Relaxed structures from a DFT study of Ti(CH3)2Cp2 adsorbed on Si-terminated C49-TiSi2(021) (axes a < c < b)

They can include metastable forms and reference structures, such as a clean host or a free molecule. Learned potentials proposed many of the starting structures, and made any amorphous part.

A slab (C12H16Si84Ti43), relaxed in rev-vdW-DF2 with the first 70 atoms held:
155
Lattice="14.5656 0 0 -6.4782 13.0456 0 0 0 27.5" pbc="T T F"
Si 7.088 1.365 6
Si 4.082 3.228 6
Si 1.076 5.092 6
Si -1.93 6.956 6
Si 9.629 8.819 6
Si 6.623 10.683 6
Si 3.616 12.547 6
Si 0.186 0.299 6.371
Si 11.745 2.163 6.371
Si 8.739 4.027 6.371
Si 5.732 5.89 6.371
Si 2.726 7.754 6.371
Si -0.28 9.618 6.371
Si -3.286 11.481 6.371
Ti 4.557 0.638 7.026
Ti 1.551 2.502 7.026
Ti -1.455 4.365 7.026
Ti 10.104 6.229 7.026
Ti 7.098 8.092 7.026
Ti 4.091 9.956 7.026
Ti 1.085 11.82 7.026
Ti 9.312 1.595 7.299
Ti 6.306 3.459 7.299
Ti 3.3 5.322 7.299
Ti 0.293 7.186 7.299
Ti -2.713 9.05 7.299
Ti 8.846 10.913 7.299
Ti 5.84 12.777 7.299
Si 2.124 0.07 7.954
Si -0.882 1.933 7.954
Si 10.677 3.797 7.954
Si 7.671 5.661 7.954
Si 4.665 7.524 7.954
Si 1.658 9.388 7.954
Si -1.348 11.252 7.954
Si 6.78 0.868 8.325
Si 3.774 2.732 8.325
Si 0.768 4.595 8.325
Si -2.238 6.459 8.325
Si 9.321 8.323 8.325
Si 6.315 10.186 8.325
Si 3.309 12.05 8.325
Si 10.971 0.914 9.162
Si 7.964 2.778 9.162
Si 4.958 4.641 9.162
Si 1.952 6.505 9.162
Si -1.054 8.369 9.162
Si -4.061 10.232 9.162
Si 7.499 12.096 9.162
Si 1.062 1.712 9.533
Si 12.621 3.576 9.533
Si 9.615 5.44 9.533
Si 6.608 7.303 9.533
Si 3.602 9.167 9.533
Si 0.596 11.031 9.533
Si -2.41 12.894 9.533
Ti 8.439 0.187 10.188
Ti 5.433 2.051 10.188
Ti 2.427 3.915 10.188
Ti -0.579 5.778 10.188
Ti -3.586 7.642 10.188
Ti 7.974 9.506 10.188
Ti 4.967 11.369 10.188
Ti 13.194 1.145 10.46
Ti 10.188 3.008 10.46
Ti 7.182 4.872 10.46
Ti 4.176 6.736 10.46
Ti 1.169 8.599 10.46
Ti -1.837 10.463 10.46
Ti -4.843 12.326 10.46
Si 2.995 1.476 11.14
Si -0.01 3.34 11.138
Si 11.549 5.202 11.14
Si 8.544 7.066 11.139
Si 5.535 8.931 11.139
Si 2.531 10.794 11.139
Si -0.478 12.659 11.139
Si 10.634 0.37 11.521
Si 7.628 2.233 11.523
Si 4.62 4.096 11.522
Si 1.614 5.96 11.522
Si -1.392 7.824 11.522
Si -4.399 9.689 11.523
Si 7.161 11.553 11.522
Si 0.26 0.418 12.311
Si 11.819 2.283 12.31
Si 8.811 4.143 12.324
Si 5.804 6.006 12.322
Si 2.799 7.871 12.322
Si -0.208 9.734 12.322
Si -3.215 11.598 12.325
Si 4.965 1.299 12.817
Si 1.96 3.164 12.817
Si -1.044 5.027 12.816
Si 10.514 6.889 12.816
Si 7.508 8.754 12.81
Si 4.503 10.621 12.82
Si 1.495 12.482 12.81
Ti 9.357 1.657 13.342
Ti 6.344 3.521 13.341
Ti 3.338 5.386 13.34
Ti 0.333 7.249 13.34
Ti -2.674 9.112 13.341
Ti 8.882 10.982 13.343
Ti 5.882 12.845 13.335
Ti 2.493 0.675 13.611
Ti -0.509 2.535 13.603
Ti 11.055 4.397 13.611
Ti 8.045 6.266 13.608
Ti 5.04 8.131 13.607
Ti 2.034 9.994 13.607
Ti -0.972 11.857 13.608
Si 6.849 0.974 14.365
Si 3.837 2.838 14.367
Si 0.833 4.7 14.369
Si -2.171 6.563 14.367
Si 9.385 8.431 14.364
Si 6.392 10.29 14.362
Si 3.366 12.165 14.363
Si 0.114 0.212 14.636
Si 11.696 2.059 14.633
Si 8.674 3.923 14.641
Si 5.668 5.788 14.639
Si 2.662 7.651 14.638
Si -0.343 9.515 14.639
Si -3.35 11.378 14.641
H 5.192 11.749 17.104
C 5.758 12.648 17.334
H 10.654 1.187 17.439
H 7.858 11.892 17.449
C 11.705 0.914 17.492
C 7.165 12.729 17.483
C 13.978 1.038 17.749
C 12.787 1.796 17.754
H 12.711 2.865 17.935
H 0.41 1.417 17.956
H 3.984 11.137 19.047
H 9.553 0.603 19.454
Ti 12.602 0.233 19.61
H 7.903 11.131 19.826
H -5.791 12.685 19.813
C 4.273 11.798 19.86
C 10.274 0.076 20.073
H -0.362 2.368 20.173
C 7.883 12.168 20.201
H 12.53 2.889 20.485
C 13.237 2.052 20.595
C 5.172 11.486 20.907
H 5.723 10.557 21.02
C 10.878 0.572 21.253
H 7.942 12.131 21.299
H 10.731 1.559 21.68
H 13.364 1.855 21.67
C 5.252 12.611 21.762
H 5.897 12.704 22.632

A slab (C12H16Si84Ti43, net moment 0.4 μB), relaxed in rev-vdW-DF2 with the first 70 atoms held:
155
Lattice="14.5656 0 0 -6.4782 13.0456 0 0 0 27.5" pbc="T T F"
Si 7.088 1.365 6
Si 4.082 3.228 6
Si 1.076 5.092 6
Si -1.93 6.956 6
Si 9.629 8.819 6
Si 6.623 10.683 6
Si 3.616 12.547 6
Si 0.186 0.299 6.371
Si 11.745 2.163 6.371
Si 8.739 4.027 6.371
Si 5.732 5.89 6.371
Si 2.726 7.754 6.371
Si -0.28 9.618 6.371
Si -3.286 11.481 6.371
Ti 4.557 0.638 7.026
Ti 1.551 2.502 7.026
Ti -1.455 4.365 7.026
Ti 10.104 6.229 7.026
Ti 7.098 8.092 7.026
Ti 4.091 9.956 7.026
Ti 1.085 11.82 7.026
Ti 9.312 1.595 7.299
Ti 6.306 3.459 7.299
Ti 3.3 5.322 7.299
Ti 0.293 7.186 7.299
Ti -2.713 9.05 7.299
Ti 8.846 10.913 7.299
Ti 5.84 12.777 7.299
Si 2.124 0.07 7.954
Si -0.882 1.933 7.954
Si 10.677 3.797 7.954
Si 7.671 5.661 7.954
Si 4.665 7.524 7.954
Si 1.658 9.388 7.954
Si -1.348 11.252 7.954
Si 6.78 0.868 8.325
Si 3.774 2.732 8.325
Si 0.768 4.595 8.325
Si -2.238 6.459 8.325
Si 9.321 8.323 8.325
Si 6.315 10.186 8.325
Si 3.309 12.05 8.325
Si 10.971 0.914 9.162
Si 7.964 2.778 9.162
Si 4.958 4.641 9.162
Si 1.952 6.505 9.162
Si -1.054 8.369 9.162
Si -4.061 10.232 9.162
Si 7.499 12.096 9.162
Si 1.062 1.712 9.533
Si 12.621 3.576 9.533
Si 9.615 5.44 9.533
Si 6.608 7.303 9.533
Si 3.602 9.167 9.533
Si 0.596 11.031 9.533
Si -2.41 12.894 9.533
Ti 8.439 0.187 10.188
Ti 5.433 2.051 10.188
Ti 2.427 3.915 10.188
Ti -0.579 5.778 10.188
Ti -3.586 7.642 10.188
Ti 7.974 9.506 10.188
Ti 4.967 11.369 10.188
Ti 13.194 1.145 10.46
Ti 10.188 3.008 10.46
Ti 7.182 4.872 10.46
Ti 4.176 6.736 10.46
Ti 1.169 8.599 10.46
Ti -1.837 10.463 10.46
Ti -4.843 12.326 10.46
Si 3.004 1.463 11.129
Si -0.015 3.333 11.126
Si 11.534 5.204 11.129
Si 8.545 7.068 11.14
Si 5.539 8.932 11.138
Si 2.53 10.797 11.138
Si -0.476 12.66 11.139
Si 10.634 0.37 11.52
Si 7.627 2.235 11.52
Si 4.634 4.103 11.514
Si 1.645 6.01 11.486
Si -1.392 7.839 11.513
Si -4.397 9.689 11.521
Si 7.162 11.553 11.52
Si 0.26 0.419 12.322
Si 11.819 2.283 12.316
Si 8.81 4.144 12.321
Si 5.816 6.013 12.321
Si 2.813 7.894 12.325
Si -0.207 9.747 12.321
Si -3.213 11.598 12.322
Si 4.972 1.305 12.82
Si 1.984 3.128 12.787
Si -1.083 5.033 12.793
Si 10.52 6.896 12.824
Si 7.509 8.757 12.81
Si 4.502 10.619 12.809
Si 1.497 12.484 12.81
Ti 9.351 1.659 13.336
Ti 6.35 3.523 13.34
Ti 3.356 5.387 13.324
Ti 0.326 7.265 13.326
Ti -2.674 9.117 13.342
Ti 8.886 10.979 13.34
Ti 5.879 12.84 13.344
Ti 2.504 0.676 13.605
Ti -0.509 2.541 13.578
Ti 11.05 4.403 13.601
Ti 8.05 6.273 13.606
Ti 5.045 8.133 13.605
Ti 2.033 9.999 13.605
Ti -0.968 11.864 13.607
Si 0.907 4.805 14.169
Si 6.852 0.974 14.368
Si 3.853 2.851 14.367
Si -2.166 6.575 14.377
Si 9.385 8.434 14.368
Si 6.378 10.295 14.364
Si 3.379 12.155 14.364
Si 0.131 0.181 14.635
Si 11.659 2.055 14.625
Si 8.67 3.926 14.637
Si 5.668 5.784 14.639
Si 2.661 7.651 14.639
Si -0.348 9.513 14.639
Si -3.345 11.376 14.638
H -0.361 2.967 15.656
C 0.311 3.863 15.746
H 1.228 3.514 16.267
H -0.29 4.62 16.302
H 2.788 5.326 16.882
H 0.498 6.754 17.044
H 12.143 3.808 17.254
H 13.507 1.476 17.389
H 2.834 2.669 17.561
H 1.52 1.471 17.686
C 2.196 5.484 17.783
C 0.985 6.229 17.866
C 12.71 3.445 18.111
C 13.423 2.216 18.184
C 1.963 2.36 18.163
Ti 0.469 3.954 18.345
C 2.491 4.975 19.07
H 2.341 2.055 19.153
C 0.529 6.165 19.202
C -1.683 4.12 19.34
H 3.352 4.367 19.331
C -0.548 2.125 19.467
H -2.114 5.082 19.598
H -0.364 6.643 19.591
H 0.062 1.303 19.828
C 1.453 5.377 19.947
C -0.867 3.307 20.18
H 1.392 5.15 21.008
H -0.566 3.541 21.197

A slab (C12H16Si84Ti43), relaxed in rev-vdW-DF2 with the first 70 atoms held:
155
Lattice="14.5656 0 0 -6.4782 13.0456 0 0 0 27.5" pbc="T T F"
Si 7.088 1.365 6
Si 4.082 3.228 6
Si 1.076 5.092 6
Si -1.93 6.956 6
Si 9.629 8.819 6
Si 6.623 10.683 6
Si 3.616 12.547 6
Si 0.186 0.299 6.371
Si 11.745 2.163 6.371
Si 8.739 4.027 6.371
Si 5.732 5.89 6.371
Si 2.726 7.754 6.371
Si -0.28 9.618 6.371
Si -3.286 11.481 6.371
Ti 4.557 0.638 7.026
Ti 1.551 2.502 7.026
Ti -1.455 4.365 7.026
Ti 10.104 6.229 7.026
Ti 7.098 8.092 7.026
Ti 4.091 9.956 7.026
Ti 1.085 11.82 7.026
Ti 9.312 1.595 7.299
Ti 6.306 3.459 7.299
Ti 3.3 5.322 7.299
Ti 0.293 7.186 7.299
Ti -2.713 9.05 7.299
Ti 8.846 10.913 7.299
Ti 5.84 12.777 7.299
Si 2.124 0.07 7.954
Si -0.882 1.933 7.954
Si 10.677 3.797 7.954
Si 7.671 5.661 7.954
Si 4.665 7.524 7.954
Si 1.658 9.388 7.954
Si -1.348 11.252 7.954
Si 6.78 0.868 8.325
Si 3.774 2.732 8.325
Si 0.768 4.595 8.325
Si -2.238 6.459 8.325
Si 9.321 8.323 8.325
Si 6.315 10.186 8.325
Si 3.309 12.05 8.325
Si 10.971 0.914 9.162
Si 7.964 2.778 9.162
Si 4.958 4.641 9.162
Si 1.952 6.505 9.162
Si -1.054 8.369 9.162
Si -4.061 10.232 9.162
Si 7.499 12.096 9.162
Si 1.062 1.712 9.533
Si 12.621 3.576 9.533
Si 9.615 5.44 9.533
Si 6.608 7.303 9.533
Si 3.602 9.167 9.533
Si 0.596 11.031 9.533
Si -2.41 12.894 9.533
Ti 8.439 0.187 10.188
Ti 5.433 2.051 10.188
Ti 2.427 3.915 10.188
Ti -0.579 5.778 10.188
Ti -3.586 7.642 10.188
Ti 7.974 9.506 10.188
Ti 4.967 11.369 10.188
Ti 13.194 1.145 10.46
Ti 10.188 3.008 10.46
Ti 7.182 4.872 10.46
Ti 4.176 6.736 10.46
Ti 1.169 8.599 10.46
Ti -1.837 10.463 10.46
Ti -4.843 12.326 10.46
Si 2.995 1.475 11.139
Si -0.01 3.339 11.138
Si 11.55 5.206 11.144
Si 8.542 7.067 11.138
Si 5.536 8.93 11.139
Si 2.53 10.794 11.14
Si -0.476 12.657 11.14
Si 10.632 0.37 11.522
Si 7.628 2.232 11.521
Si 4.619 4.095 11.521
Si 1.615 5.959 11.52
Si -1.395 7.82 11.523
Si -4.4 9.688 11.52
Si 7.16 11.549 11.521
Si 0.257 0.413 12.321
Si 11.815 2.281 12.323
Si 8.813 4.142 12.323
Si 5.802 6.005 12.321
Si 2.797 7.869 12.322
Si -0.211 9.73 12.324
Si -3.215 11.596 12.322
Si 4.965 1.297 12.812
Si 1.96 3.16 12.813
Si -1.041 5.017 12.809
Si 10.504 6.891 12.811
Si 7.505 8.752 12.812
Si 4.5 10.615 12.812
Si 1.494 12.48 12.815
Ti 9.35 1.657 13.345
Ti 6.341 3.519 13.336
Ti 3.337 5.383 13.34
Ti 0.332 7.245 13.335
Ti -2.678 9.112 13.335
Ti 8.884 10.974 13.34
Ti 5.878 12.836 13.336
Ti 2.498 0.673 13.608
Ti -0.507 2.533 13.606
Ti 11.056 4.408 13.622
Ti 8.041 6.264 13.606
Ti 5.038 8.128 13.608
Ti 2.032 9.991 13.608
Ti -0.974 11.855 13.608
Si -2.163 6.579 14.335
Si 6.843 0.973 14.364
Si 3.839 2.836 14.364
Si 0.834 4.696 14.366
Si 9.381 8.429 14.365
Si 6.379 10.291 14.363
Si 3.375 12.153 14.365
Si 0.12 0.193 14.639
Si 11.683 2.052 14.637
Si 8.666 3.922 14.636
Si 5.666 5.785 14.639
Si 2.66 7.648 14.64
Si -0.347 9.51 14.642
Si -3.351 11.375 14.64
H 10.698 3.881 17.365
H -1.166 4.036 17.391
C 11.286 4.794 17.395
C -1.857 4.873 17.423
C 10.773 6.113 17.403
C -1.499 6.242 17.437
H 9.724 6.394 17.394
C -2.695 7.007 17.428
H -0.488 6.639 17.47
H -2.757 8.091 17.489
H -1.269 2.979 19.541
H 10.593 2.95 19.55
Ti -2.653 5.726 19.508
H 10.367 7.978 19.535
H -1.24 8.061 19.579
H 9.283 6.61 19.886
H -0.089 6.758 19.971
C 10.283 7.029 20.087
C -1.118 7.119 20.136
C 11.229 3.551 20.194
C 12.652 3.566 20.189
C 10.787 4.438 21.204
C -1.486 4.463 21.197
H 10.353 7.237 21.166
H -1.235 7.323 21.211
H -0.456 4.711 21.436
H 9.753 4.663 21.449
C 11.929 5.004 21.817
H -2.643 5.763 22.595

A slab (C12H16Si84Ti43, net moment 0.5 μB), relaxed in rev-vdW-DF2 with the first 70 atoms held:
155
Lattice="14.5656 0 0 -6.4782 13.0456 0 0 0 27.5" pbc="T T F"
Si 7.088 1.365 6
Si 4.082 3.228 6
Si 1.076 5.092 6
Si -1.93 6.956 6
Si 9.629 8.819 6
Si 6.623 10.683 6
Si 3.616 12.547 6
Si 0.186 0.299 6.371
Si 11.745 2.163 6.371
Si 8.739 4.027 6.371
Si 5.732 5.89 6.371
Si 2.726 7.754 6.371
Si -0.28 9.618 6.371
Si -3.286 11.481 6.371
Ti 4.557 0.638 7.026
Ti 1.551 2.502 7.026
Ti -1.455 4.365 7.026
Ti 10.104 6.229 7.026
Ti 7.098 8.092 7.026
Ti 4.091 9.956 7.026
Ti 1.085 11.82 7.026
Ti 9.312 1.595 7.299
Ti 6.306 3.459 7.299
Ti 3.3 5.322 7.299
Ti 0.293 7.186 7.299
Ti -2.713 9.05 7.299
Ti 8.846 10.913 7.299
Ti 5.84 12.777 7.299
Si 2.124 0.07 7.954
Si -0.882 1.933 7.954
Si 10.677 3.797 7.954
Si 7.671 5.661 7.954
Si 4.665 7.524 7.954
Si 1.658 9.388 7.954
Si -1.348 11.252 7.954
Si 6.78 0.868 8.325
Si 3.774 2.732 8.325
Si 0.768 4.595 8.325
Si -2.238 6.459 8.325
Si 9.321 8.323 8.325
Si 6.315 10.186 8.325
Si 3.309 12.05 8.325
Si 10.971 0.914 9.162
Si 7.964 2.778 9.162
Si 4.958 4.641 9.162
Si 1.952 6.505 9.162
Si -1.054 8.369 9.162
Si -4.061 10.232 9.162
Si 7.499 12.096 9.162
Si 1.062 1.712 9.533
Si 12.621 3.576 9.533
Si 9.615 5.44 9.533
Si 6.608 7.303 9.533
Si 3.602 9.167 9.533
Si 0.596 11.031 9.533
Si -2.41 12.894 9.533
Ti 8.439 0.187 10.188
Ti 5.433 2.051 10.188
Ti 2.427 3.915 10.188
Ti -0.579 5.778 10.188
Ti -3.586 7.642 10.188
Ti 7.974 9.506 10.188
Ti 4.967 11.369 10.188
Ti 13.194 1.145 10.46
Ti 10.188 3.008 10.46
Ti 7.182 4.872 10.46
Ti 4.176 6.736 10.46
Ti 1.169 8.599 10.46
Ti -1.837 10.463 10.46
Ti -4.843 12.326 10.46
Si 2.997 1.477 11.139
Si -0.003 3.326 11.128
Si 11.543 5.196 11.127
Si 8.53 7.068 11.129
Si 5.537 8.932 11.139
Si 2.533 10.796 11.139
Si -0.476 12.661 11.139
Si 10.633 0.371 11.521
Si 7.629 2.234 11.521
Si 4.621 4.098 11.52
Si 1.629 5.966 11.512
Si -1.362 7.875 11.485
Si -4.399 9.702 11.513
Si 7.162 11.552 11.521
Si 0.259 0.416 12.322
Si 11.818 2.283 12.323
Si 8.812 4.147 12.319
Si 5.804 6.008 12.322
Si 2.811 7.877 12.32
Si -0.194 9.756 12.329
Si -3.214 11.611 12.32
Si 4.969 1.302 12.812
Si 1.966 3.167 12.816
Si -1.024 4.993 12.787
Si 10.479 6.898 12.796
Si 7.509 8.76 12.815
Si 4.502 10.62 12.812
Si 1.496 12.482 12.809
Ti 9.352 1.658 13.346
Ti 6.345 3.524 13.338
Ti 3.343 5.387 13.341
Ti 0.352 7.25 13.319
Ti -2.682 9.13 13.323
Ti 8.885 10.98 13.342
Ti 5.88 12.842 13.339
Ti 2.503 0.681 13.607
Ti -0.502 2.539 13.603
Ti 11.047 4.407 13.579
Ti 8.044 6.269 13.602
Ti 5.045 8.136 13.606
Ti 2.037 9.995 13.606
Ti -0.973 11.862 13.606
Si -2.088 6.675 14.169
Si 6.851 0.972 14.365
Si 3.843 2.839 14.368
Si 0.851 4.709 14.362
Si 9.383 8.443 14.369
Si 6.38 10.296 14.367
Si 3.371 12.159 14.365
Si 0.126 0.194 14.638
Si 11.692 2.049 14.637
Si 8.651 3.92 14.631
Si 5.663 5.791 14.638
Si 2.664 7.647 14.637
Si -0.352 9.508 14.645
Si -3.354 11.377 14.638
H 11.062 5.001 15.668
C -2.666 5.742 15.756
H -1.793 5.223 16.191
H -3.096 6.57 16.375
H -0.15 7.12 16.696
H -2.836 8.625 17.267
H 10.794 3.433 17.374
H 9.18 5.601 17.469
H 0.116 4.609 17.649
H 10.117 7.939 17.596
C -0.334 6.806 17.723
C -3.421 8.021 17.983
C 10.689 4.12 18.213
C -0.203 5.479 18.224
C 9.833 5.255 18.268
Ti -2.501 6.061 18.386
H -0.944 8.709 18.713
C -0.758 7.642 18.781
H -3.466 8.591 18.927
C 11.394 4.046 19.435
C 9.999 5.87 19.534
C -0.546 5.504 19.596
H 12.126 3.288 19.698
C -0.912 6.837 19.939
H 9.49 6.767 19.876
H -0.538 4.654 20.271
C 10.972 5.134 20.254
H -1.229 7.183 20.92
H 11.326 5.353 21.258
